Relaxed surfaces of Cu7S4 (P-43m)

Miller indices refer to the conventional cell with roughly a = 5.5 Å. A slab's termination, or an adsorbate's site, needn't be the most stable one. Unless it was free, the lattice is the bulk crystal's, which may come from another functional.

A (111) slab (28 Cu and 16 S atoms), relaxed in r2SCAN with the first 22 atoms held:
44
Lattice="7.7207 0 0 3.8604 6.6863 0 0 0 25.1719" pbc="T T F"
Cu 1.93 1.114 10.222
Cu 5.791 1.114 10.222
Cu 3.86 4.458 10.222
Cu 7.721 4.458 10.222
S 3.86 2.229 10.983
S 7.721 2.204 11.019
S 5.769 5.584 11.019
S 9.673 5.584 11.019
Cu 3.86 0 11.798
Cu 1.93 3.343 11.798
Cu 5.791 3.343 11.798
Cu 3.86 2.229 13.374
Cu 7.721 2.229 13.374
Cu 5.791 5.572 13.374
Cu 9.651 5.572 13.374
S 0 0 14.135
S 5.812 3.356 14.171
S 9.629 3.356 14.171
S 7.721 6.661 14.171
Cu 1.93 1.114 14.95
Cu 5.791 1.114 14.95
Cu 3.86 4.458 14.95
Cu 0 0 7.401
S 1.925 1.111 7.622
S 5.796 1.111 7.622
S 3.86 4.464 7.622
S 7.721 4.458 7.726
Cu 3.86 0.053 7.784
Cu 1.976 3.317 7.784
Cu 5.744 3.317 7.784
Cu 7.721 2.132 8.743
Cu 5.707 5.62 8.743
Cu 9.735 5.62 8.743
Cu 0 0 16.483
Cu 3.86 0.582 16.536
Cu 2.434 3.052 16.536
Cu 5.287 3.052 16.536
Cu 7.721 2.384 17.341
Cu 5.925 5.494 17.341
Cu 9.517 5.494 17.341
S 1.867 1.078 17.504
S 5.854 1.078 17.504
S 3.86 4.53 17.504
S 7.721 4.458 17.935

A (210) slab (70 Cu and 40 S atoms), relaxed in r2SCAN with the first 36 atoms held:
110
Lattice="10.9187 0 0 0 12.2075 0 0 0 26.3475" pbc="T T F"
S 1.349 1.838 11.322
S 6.809 1.838 11.322
S 4.11 7.956 11.35
S 9.569 7.956 11.35
Cu 0 3.662 11.953
Cu 2.73 3.662 11.953
Cu 5.459 3.662 11.953
Cu 8.189 3.662 11.953
Cu 2.73 9.766 11.953
Cu 8.189 9.766 11.953
S 1.349 5.487 12.584
S 6.809 5.487 12.584
S 4.11 11.577 12.557
S 9.569 11.577 12.557
Cu 0 1.221 13.174
Cu 2.73 1.221 13.174
Cu 5.459 1.221 13.174
Cu 8.189 1.221 13.174
Cu 0 7.325 13.174
Cu 2.73 7.325 13.174
Cu 5.459 7.325 13.174
Cu 8.189 7.325 13.174
S 4.11 3.073 13.791
S 9.569 3.073 13.791
S 1.349 9.163 13.763
S 6.809 9.163 13.763
Cu 2.73 4.883 14.395
Cu 8.189 4.883 14.395
Cu 0 10.987 14.395
Cu 2.73 10.987 14.395
Cu 5.459 10.987 14.395
Cu 8.189 10.987 14.395
S 1.349 0.603 15.026
S 6.809 0.603 15.026
S 4.11 6.693 14.998
S 9.569 6.693 14.998
S 1.172 2.858 6.971
S 9.677 8.988 7.029
S 4.071 8.976 7.163
S 6.9 3.097 7.315
Cu 2.548 7.495 7.657
Cu 0.091 1.209 7.84
Cu 2.665 1.517 7.794
Cu 10.892 7.329 7.779
Cu 8.35 7.614 8.021
Cu 8.409 1.919 8.302
S 4.503 0.532 8.483
Cu 10.573 3.528 8.499
Cu 2.373 3.905 8.598
Cu 2.567 9.756 8.554
Cu 8.436 10.134 8.585
S 9.446 0.047 8.723
Cu 7.949 4.362 8.733
S 1.432 6.007 8.713
S 6.727 6.347 8.696
Cu 0.051 9.609 8.695
Cu 5.068 10.368 8.747
Cu 5.31 2.71 8.765
Cu 4.386 8.008 9.169
Cu 2.81 11.901 9.63
Cu 6.743 8.381 9.741
S 4.145 4.199 10.056
Cu 3.322 2.015 10.16
Cu 10.682 6.464 10.175
S 6.862 10.522 10.15
Cu 0.253 0.186 10.259
S 9.597 4.407 10.251
S 1.327 10.381 10.274
Cu 5.435 6.168 10.618
Cu 8.087 6.349 10.614
Cu 5.221 0.091 10.675
Cu 8.621 0.607 10.736
Cu 2.412 6.534 10.737
Cu 3.162 1.834 15.612
Cu 7.871 8.115 15.61
Cu 10.68 2.351 15.673
Cu 2.627 8.3 15.733
Cu 10.894 8.481 15.73
Cu 5.713 2.255 16.089
S 6.786 4.268 16.074
S 4.138 10.242 16.096
Cu 8.781 0.427 16.188
S 1.402 4.127 16.197
Cu 5.223 8.185 16.172
S 9.604 10.45 16.292
Cu 1.284 6.268 16.607
Cu 8.269 2.748 16.717
Cu 9.845 6.641 17.179
S 3.986 2.395 17.624
Cu 10.527 4.281 17.6
S 6.891 8.642 17.635
Cu 2.49 10.287 17.614
Cu 10.769 11.939 17.583
Cu 5.51 5.04 17.653
S 1.267 8.302 17.651
Cu 7.832 10.744 17.75
Cu 2.977 4.515 17.762
Cu 8.026 4.893 17.794
Cu 5.113 11.121 17.849
S 9.962 1.91 17.865
Cu 2.95 0.522 18.045
Cu 2.891 7.035 18.326
Cu 5.55 1.233 18.507
Cu 8.124 0.925 18.554
Cu 5.433 7.32 18.569
Cu 8.007 7.154 18.691
S 1.441 11.552 19.033
S 9.53 5.673 19.185
S 4.217 5.661 19.319
S 6.631 11.791 19.376
